Relaxed structures: La2Mn3ZnSi4

In La2Mn3ZnSi4, the spins of the Mn atoms were started parallel, alternating in sign from one plane of Mn to the next, or absent. The atoms, the lattice and the sizes of the moments relaxed in each state.

La2Mn3ZnSi4 (P-4m2), spins ferromagnetic, relaxed in PBEsol (GPAW):
{"group": "P-4m2", "cell": {"a": 4.037, "c": 10.422}, "sites": [["La", "2g", 0, 0.5, 0.2453], ["Mn", "1a", 0, 0, 0], ["Mn", "1b", 0.5, 0.5, 0], ["Mn", "1c", 0.5, 0.5, 0.5], ["Si", "2g", 0, 0.5, 0.6347], ["Si", "2g", 0, 0.5, 0.8804], ["Zn", "1d", 0, 0, 0.5]]}

La2Mn3ZnSi4 (P-4m2), no spin, relaxed in PBEsol (GPAW) (doubtful):
{"group": "P-4m2", "cell": {"a": 4.017, "c": 10.252}, "sites": [["La", "2g", 0, 0.5, 0.2428], ["Mn", "1a", 0, 0, 0], ["Mn", "1b", 0.5, 0.5, 0], ["Mn", "1c", 0.5, 0.5, 0.5], ["Si", "2g", 0, 0.5, 0.6287], ["Si", "2g", 0, 0.5, 0.8882], ["Zn", "1d", 0, 0, 0.5]]}
